Relaxed crystal structures

ZnGeTeO6 (P42nm), relaxed in HSE06:
{"group": "P4_2nm", "cell": {"a": 4.572, "c": 8.933}, "sites": [["Zn", "2a", 0, 0, 0], ["Ge", "2a", 0, 0, 0.3301], ["Te", "2a", 0, 0, 0.6665], ["O", "4c", 0.3165, 0.3165, 0.9968], ["O", "4c", 0.2961, 0.2961, 0.3213], ["O", "4c", 0.2988, 0.2988, 0.6766]]}
